Relaxed structures from a DFT study of the reaction Si-CH3 + H2O → Si-OH + CH4 of one molecule with one Si-CH3 bond in hydrogenated amorphous silicon carbide (SiC:H) with 42% H (modelled as Si40C44H60)

They can include metastable forms, forms that only their symmetry keeps from distorting, and reference structures, such as a clean host or a free molecule. Many lattices were held, and may come from another functional. Learned potentials proposed many of the starting structures, and made any amorphous part.

A cell of the film with the gas or its products, at a minimum along the reaction's path (44 C, 62 H, 1 O and 40 Si atoms), relaxed in r2SCAN+rVV10:
147
Lattice="11.4474 0.0899 0.2457 0.0923 10.924 -0.1013 0.2457 -0.1011 11.2469" pbc="T T T"
C 1.823 2.668 0.061
Si 2.969 1.223 0.209
H 2.847 9.703 0.339
C 3.358 5.54 0.394
H 6.317 9.413 0.36
C 2.17 10.564 0.413
Si 5.132 5.938 0.925
C 8.683 8.144 0.914
Si 10.515 8.756 0.949
C 10.54 2.142 1.008
H 7.289 2.837 1.003
C 9.464 5.118 0.963
H 10.476 5.496 1.162
H 4.826 7.357 1.228
O 4.071 1.732 1.343
H 2.844 5.534 1.369
H 11.358 7.603 1.376
Si 9.516 0.627 1.495
H 4.757 10.157 1.499
H 4.728 1.094 1.644
Si 0.692 2.626 1.628
H 5.2 3.708 1.752
H 9.001 4.936 1.946
Si 1.2 10.502 2.004
H 7.192 9.993 2.081
C 10.789 10.212 2.123
C 5.525 4.641 2.243
H 7.214 1.106 2.321
H 0.634 3.963 2.276
H 2.792 8.636 2.287
H 6.613 4.555 2.363
H 5.677 7.847 2.421
Si 7.81 8.771 2.599
C 4.721 10.32 2.577
C 8.204 1.193 2.783
C 1.275 1.302 2.832
H 8.399 2.266 2.888
H 6.785 6.61 2.873
C 1.987 9.039 2.908
H 3.801 10.813 2.875
H 5.572 10.914 2.915
H 1.265 8.23 3.017
H 2.324 1.526 3.063
C 6.458 7.617 3.141
H 4.762 9.357 3.064
H 10.714 7.979 3.51
H 8.651 6.258 3.606
H 3.331 5.175 3.682
H 0.733 1.403 3.776
Si 10.469 9.407 3.822
H 4.401 2.105 3.867
Si 4.69 4.595 3.913
H 2.407 9.246 3.894
H 7.868 3.619 3.998
H 10.586 4.463 4.093
H 0.83 6.884 4.092
C 8.668 9.461 4.166
Si 8.232 0.475 4.54
H 10.506 1.554 4.53
C 4.554 2.853 4.652
C 8.737 6.342 4.696
H 4.195 7.92 4.726
Si 5.597 7.418 4.811
H 4.797 10.018 4.871
C 0.398 6.586 5.045
C 7.685 3.581 5.077
H 0.93 10.031 5.138
Si 10.423 5.512 5.151
C 5.566 5.627 5.213
C 9.788 1.428 5.345
H 1.965 2.219 5.371
Si 8.411 8.047 5.441
Si 7.39 5.342 5.546
C 11.349 9.755 5.497
Si 6.138 2.586 5.604
H 1.157 6.014 5.582
C 6.695 0.782 5.745
H 2.669 5.217 5.669
Si 3.185 2.798 5.995
Si 5.782 10.07 5.954
Si 9.181 3.077 6.079
C 6.628 8.3 6.1
H 8.153 10.022 6.265
Si 11.337 8.097 6.421
C 3.04 4.587 6.478
Si 10.279 0.098 6.593
C 10.229 4.619 6.788
Si 4.795 5.06 6.85
C 9.56 7.818 6.95
C 8.712 10.468 7.074
H 0.827 2.832 7.29
C 5.739 3.45 7.275
Si 7.508 0.981 7.447
H 2.418 4.733 7.36
C 7.601 5.748 7.423
H 4.295 8.936 7.419
H 1.68 7.014 7.484
C 4.807 9.898 7.523
C 8.439 2.59 7.641
C 3.401 1.94 7.703
C 0.951 7.803 7.705
H 4.038 10.648 7.661
H 2.908 0.969 7.751
Si 9.355 6.119 7.755
Si 6.557 7.332 7.806
H 1.539 8.71 7.902
H 3.993 7.094 8.006
Si 7.285 4.022 8.102
Si 11.423 3.993 8.102
C 4.896 6.479 8.106
H 0.373 0.73 8.207
Si 8.873 9.049 8.187
C 10.786 0.489 8.349
H 2.724 2.586 8.29
H 0.815 5.044 8.278
Si 5.072 2.276 8.585
Si 9.646 1.92 8.856
C 6.436 0.88 8.993
Si 5.899 10.025 9.013
H 2.096 10.257 8.95
H 4.86 6.061 9.12
C 7.272 8.663 9.104
H 2.657 4.394 9.356
C 9.92 6.411 9.6
Si 11.577 7.498 9.605
Si 10.194 10.172 9.621
C 10.779 3.133 9.71
H 10.424 5.461 9.847
H 1.086 6.553 10.125
H 3.903 0.868 10.17
Si 7.929 1.247 10.229
C 4.994 3.243 10.2
H 6.598 6.484 10.19
H 5.057 9.791 10.214
Si 1.292 10.409 10.194
Si 6.753 4.054 10.321
Si 0.489 1.854 10.463
C 11.442 9.141 10.516
Si 3.269 3.925 10.623
H 5.167 2.486 10.972
C 6.901 5.814 11.007
Si 7.889 9.134 10.98
C 8.926 10.755 10.993
H 3.193 6.308 11.11
C 7.904 2.85 11.221
Si 8.777 6.354 11.277
Si 9.755 3.359 11.36

A cell of the film after the reaction, with the volatile product taken out (43 C, 58 H, 1 O and 40 Si atoms), relaxed in r2SCAN+rVV10:
142
Lattice="11.4474 0.0899 0.2457 0.0923 10.924 -0.1013 0.2457 -0.1011 11.2469" pbc="T T T"
C 1.908 2.57 0.139
Si 3.025 1.074 0.228
H 6.255 9.531 0.327
C 3.353 5.493 0.423
H 2.814 9.572 0.355
C 2.162 10.457 0.404
Si 5.123 5.918 0.938
C 8.596 8.176 0.93
C 10.571 2.146 1.025
H 7.309 2.83 1.002
C 9.453 5.132 0.971
Si 10.459 8.757 0.955
H 10.459 5.525 1.176
H 4.838 7.329 1.247
O 4.225 1.272 1.373
H 2.846 5.493 1.402
H 11.264 7.576 1.374
H 4.774 0.49 1.533
Si 9.532 0.637 1.5
Si 0.733 2.587 1.665
H 5.254 3.676 1.775
H 8.994 4.937 1.954
Si 1.215 10.463 2.009
H 7.061 10.074 2.139
C 10.795 10.202 2.127
H 7.232 1.162 2.34
H 0.683 3.934 2.294
C 5.536 4.627 2.261
H 2.108 8.186 2.347
H 6.624 4.576 2.401
H 5.463 8.182 2.561
Si 7.712 8.836 2.617
C 8.231 1.225 2.785
C 1.306 1.253 2.849
H 6.471 6.774 2.751
H 8.458 2.292 2.891
C 2.176 9.123 2.917
H 3.227 9.443 2.876
H 2.366 1.437 3.066
C 6.278 7.769 3.158
H 10.746 7.999 3.51
H 8.601 6.276 3.586
H 3.324 5.176 3.681
H 0.781 1.326 3.805
Si 10.46 9.414 3.823
H 4.415 2.104 3.873
Si 4.683 4.598 3.923
H 7.861 3.628 4.006
H 1.954 8.898 3.957
H 10.581 4.477 4.086
H 0.795 6.956 4.059
C 8.652 9.478 4.156
Si 8.251 0.509 4.538
H 10.532 1.582 4.551
H 5.043 9.993 4.57
C 4.549 2.855 4.663
C 8.717 6.359 4.675
Si 5.539 7.451 4.858
H 4.129 7.938 4.914
C 0.392 6.62 5.014
C 7.681 3.601 5.087
Si 10.416 5.536 5.134
H 0.909 10.058 5.143
C 5.554 5.644 5.214
C 9.803 1.453 5.356
H 1.963 2.213 5.386
Si 8.4 8.056 5.43
Si 7.377 5.363 5.543
H 1.167 6.046 5.526
C 11.333 9.77 5.506
Si 6.137 2.603 5.61
C 6.717 0.81 5.734
H 2.652 5.216 5.684
Si 5.825 10.085 5.84
Si 3.181 2.795 6.008
Si 9.182 3.101 6.087
C 6.635 8.31 6.1
H 8.166 10.045 6.251
Si 11.325 8.107 6.424
C 3.034 4.587 6.489
Si 10.279 0.116 6.603
C 10.231 4.645 6.785
Si 4.787 5.071 6.856
C 9.548 7.829 6.942
C 8.712 10.485 7.072
H 0.823 2.844 7.276
C 5.73 3.459 7.291
H 4.271 8.98 7.292
Si 7.514 0.999 7.444
H 2.419 4.73 7.377
C 7.589 5.759 7.423
C 4.791 9.94 7.373
H 1.644 6.981 7.486
H 4.03 10.698 7.509
C 3.393 1.953 7.729
C 8.449 2.609 7.653
C 0.929 7.782 7.712
H 2.877 0.996 7.813
Si 9.341 6.133 7.753
Si 6.549 7.347 7.803
H 1.536 8.676 7.914
H 3.985 7.124 7.977
Si 7.28 4.034 8.111
Si 11.428 4.003 8.104
C 4.882 6.503 8.097
H 0.378 0.724 8.222
Si 8.855 9.061 8.178
H 2.741 2.631 8.305
H 0.819 5.049 8.291
C 10.789 0.49 8.361
Si 5.072 2.272 8.599
Si 9.66 1.927 8.867
Si 5.863 10.034 8.916
H 2.067 10.212 8.944
C 6.431 0.879 8.978
H 4.832 6.102 9.119
C 7.244 8.685 9.085
H 2.66 4.312 9.416
C 9.888 6.414 9.607
Si 11.55 7.482 9.613
Si 10.177 10.17 9.621
C 10.816 3.126 9.729
H 10.38 5.457 9.852
H 3.89 0.803 10.143
H 1.059 6.542 10.137
H 4.962 9.75 10.062
Si 7.934 1.25 10.226
H 6.572 6.465 10.193
Si 1.28 10.357 10.199
C 5.015 3.188 10.252
Si 6.76 4.037 10.336
Si 0.531 1.821 10.495
C 11.403 9.121 10.521
Si 3.294 3.854 10.68
H 5.204 2.404 11
C 6.882 5.798 11.011
Si 7.837 9.175 10.967
C 8.926 10.763 10.996
H 3.17 6.245 11.127
C 7.93 2.849 11.223
Si 8.738 6.364 11.292
Si 9.782 3.365 11.372
